Relaxed surfaces of Y2ScIn (Cmcm)

Miller indices refer to the conventional cell with roughly a = 7.0 Å, b = 11.7 Å, c = 5.5 Å. A slab's termination, or an adsorbate's site, needn't be the most stable one. Unless it was free, the lattice is the bulk crystal's, which may come from another functional.

A (221) slab (8 In, 8 Sc and 16 Y atoms, net moment 13.2 μB), relaxed in r2SCAN:
32
Lattice="6.7284 0 0 3.2633 12.4719 0 0 0 23.5256" pbc="T T F"
Y 6.595 10.434 7.538
Y 1.349 4.325 7.603
Sc 4.82 4.619 7.806
Y 3.209 7.544 7.874
In 3.253 10.779 7.877
Y 5.109 1.163 7.958
Sc 1.714 0.909 8.146
In 6.575 7.22 8.187
Sc 4.921 9.372 10.139
In 6.649 3.077 10.222
Y 3.21 2.999 10.3
Y 8.184 9.299 10.297
Sc 1.576 5.912 10.542
In 6.613 12.185 10.616
Y 5.013 5.991 10.709
Y 3.297 12.273 10.685
Y 4.979 1.633 12.816
Y 3.23 7.823 12.841
In 6.642 7.911 12.91
Sc 1.687 1.712 12.984
Y 6.781 4.625 13.226
Y 5.071 10.797 13.229
In 3.343 4.547 13.304
Sc 8.334 10.724 13.387
In 3.416 0.404 15.339
Sc 8.278 6.715 15.379
Y 4.883 6.461 15.567
In 3.274 9.317 15.649
Y 0.054 0.08 15.652
Sc 5.172 3.005 15.719
Y 1.914 3.299 15.923
Y 6.66 9.662 15.987

A (110) slab (4 In, 4 Sc and 8 Y atoms, net moment 4.3 μB), relaxed in r2SCAN:
16
Lattice="5.4983 0 0 0 6.7284 0 0 0 25.2415" pbc="T T F"
Y 4.124 6.649 7.58
In 4.124 3.404 7.944
Y 1.375 1.81 8.634
Sc 1.375 5.108 8.724
Sc 4.124 1.686 10.583
Y 4.124 4.989 10.688
In 1.375 3.341 11.609
Y 1.375 0.099 11.712
Y 4.124 3.165 13.53
In 4.124 6.65 13.633
Y 1.375 5.003 14.553
Sc 1.375 1.577 14.659
Sc 4.124 4.884 16.518
Y 4.124 1.453 16.608
In 1.375 6.588 17.297
Y 1.375 3.343 17.662

A (111) slab (6 In, 6 Sc and 12 Y atoms, net moment 9.3 μB), relaxed in r2SCAN:
24
Lattice="6.7284 0 0 3.2633 8.0532 0 0 0 26.6912" pbc="T T F"
Y 8.233 5.96 7.715
Sc 4.983 6.01 7.883
Y 6.762 0.783 8.844
In 3.377 0.336 9.112
Y 3.307 3.581 9.487
In 6.693 3.914 9.708
Sc 8.363 6.363 10.922
Y 5.004 6.415 11.053
Sc 1.69 1.714 11.624
Y 4.949 1.644 11.711
In 3.322 4.239 12.961
Y 6.79 4.302 12.986
Y 3.201 7.505 13.706
In 6.67 7.568 13.73
Y 1.779 2.11 14.98
Sc 5.039 2.04 15.067
Y 4.987 5.392 15.638
Sc 8.357 5.444 15.77
In 3.298 7.893 16.984
Y 3.421 0.173 17.204
In 3.351 3.418 17.58
Y 6.695 2.971 17.847
Sc 5.009 5.798 18.808
Y 8.487 5.847 18.976

A (041) slab (8 In, 8 Sc and 16 Y atoms, net moment 12.6 μB), relaxed in r2SCAN with the first 16 atoms held:
32
Lattice="6.8286 0 0 -3.4143 12.4314 0 0 0 23.5772" pbc="T T F"
Y 1.733 4.14 10.214
Y 5.096 4.14 10.214
In 0 10.312 10.298
Sc 3.414 10.308 10.304
Sc 0 6.987 10.709
In 3.414 6.984 10.715
Y 1.733 0.724 10.799
Y 5.096 0.724 10.799
Y -1.733 9.004 12.779
Y 1.733 9.004 12.779
Sc 0 2.741 12.868
In 3.414 2.744 12.862
In 3.414 11.847 13.28
Sc 0 11.851 13.273
Y 1.733 5.588 13.363
Y 5.096 5.588 13.363
Sc 3.414 5.254 7.68
Y -1.663 11.796 7.734
Y 1.663 11.796 7.734
In 0 5.508 7.916
Sc 0 2.299 8.053
In 3.414 2.094 8.216
Y -1.706 8.23 8.195
Y 1.706 8.23 8.195
Y 1.706 1.497 15.382
Y 5.123 1.497 15.382
In 3.414 7.634 15.361
Sc 0 7.428 15.524
In 0 4.22 15.661
Y -1.751 10.363 15.843
Y 1.751 10.363 15.843
Sc 3.414 4.473 15.897

A (001) slab (4 In, 4 Sc and 8 Y atoms, net moment 4.5 μB), relaxed in r2SCAN:
16
Lattice="6.7284 0 0 -3.2633 5.8841 0 0 0 23.5475" pbc="T T F"
Y 0.018 1.995 7.572
Y 1.729 4.901 7.572
Sc -1.571 4.888 7.673
In 3.424 1.946 7.767
Sc 5.077 0.973 10.345
Y 1.792 0.954 10.417
In 0.066 3.923 10.359
Y 3.5 3.855 10.417
Y -0.035 2.03 13.13
Y 1.673 4.93 13.13
In 3.399 1.961 13.189
Sc -1.612 4.911 13.202
In 0.041 3.938 15.78
Sc 5.037 0.996 15.875
Y 1.736 0.983 15.976
Y 3.447 3.889 15.976

A (331) slab (12 In, 12 Sc and 24 Y atoms, net moment 20.6 μB), relaxed in r2SCAN:
48
Lattice="6.7284 0 0 3.2633 17.5131 0 0 0 25.5873" pbc="T T F"
Y 3.312 16.907 7.636
Y 8.2 13.904 7.751
Sc 4.909 14.038 7.902
In 6.603 16.738 7.928
Y 3.275 7.529 8.536
Y 5.019 10.665 8.624
In 6.713 7.931 8.839
Sc 8.418 10.552 8.788
Y 6.751 4.74 9.26
Sc 1.61 1.657 9.523
Y 4.924 1.659 9.473
In 3.337 4.492 9.656
Sc 8.305 15.874 10.42
In 6.65 12.95 10.468
Y 3.214 12.905 10.585
Y 5.011 15.905 10.571
Sc 1.67 6.847 11.296
Y 4.927 6.829 11.408
In 3.336 9.709 11.393
Y 6.75 9.793 11.44
Y 1.744 3.57 12.247
Sc 5.04 3.564 12.211
In 3.391 0.673 12.27
Y 6.628 0.636 12.381
Y 6.829 14.9 13.206
Y 4.985 11.967 13.34
In 3.337 14.863 13.317
Sc 8.417 11.972 13.377
Y 6.707 5.743 14.147
In 3.393 5.827 14.194
Y 1.802 8.707 14.179
Sc 5.058 8.689 14.291
Y 3.515 2.631 15.002
Y 4.981 17.144 15.017
In 6.807 2.586 15.12
Sc 8.416 17.175 15.167
In 3.391 11.044 15.931
Sc 5.118 13.879 16.064
Y 8.533 13.877 16.114
Y 6.706 10.796 16.328
In 6.744 7.606 16.749
Sc 5.039 4.984 16.799
Y 1.709 4.871 16.963
Y 3.453 8.007 17.051
Sc 1.82 1.498 17.685
In 3.389 16.311 17.659
Y 5.257 1.633 17.836
Y 6.679 16.142 17.951

A (332) slab (14 In, 14 Sc and 28 Y atoms, net moment 26.3 μB), relaxed in r2SCAN:
56
Lattice="6.7284 0 0 -0.2019 20.2627 0 0 0 26.4869" pbc="T T F"
Y 4.764 17.549 7.704
Sc 1.517 17.615 7.859
Y 0.039 0.307 8.307
Y 3.299 3.158 8.365
In 3.172 20.192 8.612
In -0.003 3.471 8.75
Y 5.032 6.173 9.232
Y 1.474 9.521 9.225
Sc 1.693 6.013 9.357
Sc 4.905 9.638 9.386
Y 3.268 12.625 9.781
Y 6.564 15.523 9.863
In 3.222 15.892 10.029
In -0.11 12.246 10.106
Sc 1.681 1.772 10.836
Sc 4.907 18.523 10.791
Y 4.94 1.689 10.944
Y 1.544 18.611 10.898
In 6.648 7.887 11.59
In 3.34 4.49 11.651
Y 0.034 4.571 11.73
Y 3.213 7.806 11.728
Sc 1.571 10.703 12.285
Sc 4.943 14.116 12.312
Y 5.008 10.727 12.404
Y 1.467 14.078 12.415
In -0.146 16.854 13.164
Y 3.321 16.914 13.183
Y 6.469 20.193 13.304
In 3.207 20.254 13.323
Y 1.797 2.767 14.071
Y 4.984 6.118 14.083
Sc 5.048 2.729 14.175
Sc 1.692 6.142 14.202
Y 0.05 9.039 14.759
Y 3.23 12.274 14.757
In -0.077 12.356 14.836
In 3.344 8.958 14.897
Y 5.051 15.156 15.543
Y 1.517 18.497 15.589
Sc 1.582 15.074 15.651
Sc 4.882 18.584 15.696
In 3.374 4.599 16.381
In 0.042 0.953 16.458
Y 3.428 1.322 16.624
Y -0.005 4.22 16.706
Sc 5.087 7.207 17.101
Sc 1.571 10.832 17.13
Y 1.789 7.324 17.262
Y 4.959 10.673 17.255
In 3.267 13.374 17.737
In -0.11 16.916 17.875
Y -0.036 13.688 18.122
Y 3.225 16.538 18.179
Sc 1.544 19.493 18.628
Y 5.026 19.559 18.783

A (010) slab (4 In, 4 Sc and 8 Y atoms, net moment 7.5 μB), relaxed in r2SCAN:
16
Lattice="5.4983 0 0 0 6.8286 0 0 0 24.7856" pbc="T T F"
Y 1.375 1.689 7.629
Y 1.375 5.14 7.629
In 4.124 3.414 8.519
Sc 4.124 0 8.583
In 1.375 0 10.426
Sc 1.375 3.414 10.391
Y 4.124 1.686 11.345
Y 4.124 5.142 11.345
Y 1.375 1.686 13.441
Y 1.375 5.142 13.441
In 4.124 0 14.36
Sc 4.124 3.414 14.395
Sc 1.375 0 16.202
In 1.375 3.414 16.266
Y 4.124 1.689 17.157
Y 4.124 5.14 17.157

A (061) slab (12 In, 12 Sc and 24 Y atoms, net moment 19.9 μB), relaxed in r2SCAN with the first 16 atoms held:
48
Lattice="6.8286 0 0 -3.4143 17.4843 0 0 0 25.3175" pbc="T T F"
Sc 0 12.278 11.303
In 3.414 12.28 11.296
Y -1.733 15.167 11.375
Y 1.733 15.167 11.375
Y 1.681 6.163 12.119
Y 5.147 6.163 12.119
In 0 9.049 12.198
Sc 3.414 9.052 12.191
Sc 0 17.465 13.126
In 3.414 17.467 13.12
Y 1.681 2.87 13.198
Y 5.147 2.87 13.198
Y -1.681 11.35 13.943
Y 1.681 11.35 13.943
In 0 14.237 14.021
Sc 3.414 14.239 14.014
Sc 0 1.788 7.644
Y 1.686 4.734 7.74
Y 5.143 4.734 7.74
In 3.414 2.045 7.842
Y -1.747 13.381 8.531
Y 1.747 13.381 8.531
Sc 0 16.331 8.457
In 3.414 16.164 8.633
Sc 0 7.013 9.512
In 3.414 7.05 9.465
Y -1.711 9.929 9.509
Y 1.711 9.929 9.509
Y 1.678 1.001 10.303
Y 5.15 1.001 10.303
In 0 3.86 10.366
Sc 3.414 3.939 10.408
Sc 3.414 5.094 14.909
In 0 5.173 14.951
Y 1.678 8.032 15.015
Y 5.15 8.032 15.015
Sc 0 2.019 15.806
Y -1.703 16.588 15.808
Y 1.703 16.588 15.808
In 3.414 1.982 15.852
In 0 10.352 16.685
Y -1.667 13.136 16.786
Y 1.667 13.136 16.786
Sc 3.414 10.185 16.86
In 3.414 6.988 17.476
Y 1.686 4.299 17.578
Y 5.143 4.299 17.578
Sc 0 7.245 17.673

A (112) slab (10 In, 10 Sc and 20 Y atoms, net moment 18.5 μB), relaxed in r2SCAN:
40
Lattice="6.7284 0 0 -0.2019 12.9893 0 0 0 26.9804" pbc="T T F"
Y 0.01 1.554 7.69
In 3.369 1.05 7.992
Y 1.495 7.032 8.138
Sc 5.002 6.939 8.269
Y 1.517 11.469 8.852
Sc 4.893 11.6 8.932
Y 3.289 4.097 9.1
In -0.037 4.323 9.351
In 6.585 8.881 10.209
Y 3.311 8.963 10.283
Sc 1.685 1.48 10.53
Y 5.015 1.524 10.615
Sc 1.611 6.177 11.337
Y 5.059 6.199 11.46
Y 6.53 11.718 11.845
In 3.21 11.819 11.814
In 3.339 3.54 12.585
Y 0.087 3.617 12.659
Y 1.46 9.084 13.127
Sc 4.941 9.162 13.12
Sc 5.051 0.824 13.86
Y 1.803 0.902 13.853
Y 3.176 6.368 14.321
In -0.076 6.446 14.396
Y 3.26 11.257 15.135
In -0.149 11.156 15.167
Y 4.933 3.787 15.521
Sc 1.653 3.809 15.643
Y 4.976 8.462 16.365
Sc 1.578 8.506 16.451
Y 6.681 1.023 16.698
In 3.406 1.105 16.771
In 3.3 5.663 17.63
Y -0.025 5.889 17.88
Sc 4.897 11.375 18.048
Y 1.544 11.506 18.128
Sc 4.99 3.047 18.712
Y 1.769 2.954 18.842
In -0.106 8.936 18.988
Y 3.253 8.432 19.29

A (021) slab (6 In, 6 Sc and 12 Y atoms, net moment 9.4 μB), relaxed in r2SCAN with the first 8 atoms held:
24
Lattice="6.8286 0 0 -3.4143 7.9904 0 0 0 25.8864" pbc="T T F"
Y 1.681 0.604 11.64
Y 5.147 0.604 11.64
Y -1.681 4.026 12.182
Y 1.681 4.026 12.182
In 0 6.559 13.57
Sc 3.414 6.564 13.565
Sc 3.414 1.85 14.247
In 0 1.855 14.242
Y -1.689 4.607 7.699
Y 1.689 4.607 7.699
Y 1.678 0.337 8.133
Y 5.151 0.337 8.133
In 0 2.751 9.667
Sc 3.414 2.771 9.678
Sc 0 6.069 10.145
In 3.414 6.08 10.137
Y -1.681 4.384 15.587
Y 1.681 4.384 15.587
Y -1.713 7.837 16.308
Y 1.713 7.837 16.308
In 3.414 2.386 17.35
Sc 0 2.461 17.684
In 0 5.57 17.952
Sc 3.414 5.388 18.196

A (113) slab (12 In, 12 Sc and 24 Y atoms, net moment 24.6 μB), relaxed in r2SCAN:
48
Lattice="6.7284 0 0 3.0614 18.4888 0 0 0 25.5113" pbc="T T F"
Y 4.943 0.063 7.852
Sc 1.723 0.003 7.978
Y 3.275 7.279 8.252
In 6.647 6.735 8.505
Y 3.07 15.608 8.505
In 6.474 15.677 8.618
Y 4.986 4.132 9.159
Sc 1.646 4.163 9.174
Y 4.806 12.704 9.243
Sc 8.17 12.774 9.306
Y 6.607 9.651 9.871
In 3.314 1.49 10.226
In 3.271 9.842 10.173
Y 6.755 1.546 10.325
Sc 8.109 17.189 10.902
Y 4.855 17.202 11.006
Sc 4.953 6.94 11.074
Y 1.535 6.888 11.162
In 3.136 14.362 11.605
Y 6.575 14.425 11.642
Y 3.227 4.052 12.139
In 6.66 4.144 12.226
Sc 4.898 11.491 12.301
Y 8.325 11.542 12.351
Y 4.93 1.329 13.16
Sc 1.628 1.38 13.21
In 6.595 8.726 13.286
Y 3.3 8.819 13.372
Y 3.013 16.934 13.869
In 6.452 16.998 13.906
Y 4.992 5.983 14.349
Sc 1.574 5.931 14.437
Y 4.733 14.158 14.506
Sc 8.207 14.17 14.609
Y 6.5 11.325 15.186
In 3.255 3.029 15.338
In 3.213 11.381 15.285
Y 6.648 3.22 15.64
Sc 5.085 0.097 16.205
Y 1.721 0.167 16.268
Sc 4.881 8.708 16.338
Y 1.54 8.738 16.352
In 3.114 15.683 16.893
In 6.608 6.136 17.006
Y 6.518 15.751 17.006
Y 3.252 5.592 17.259
Sc 4.803 12.868 17.533
Y 8.312 12.808 17.659
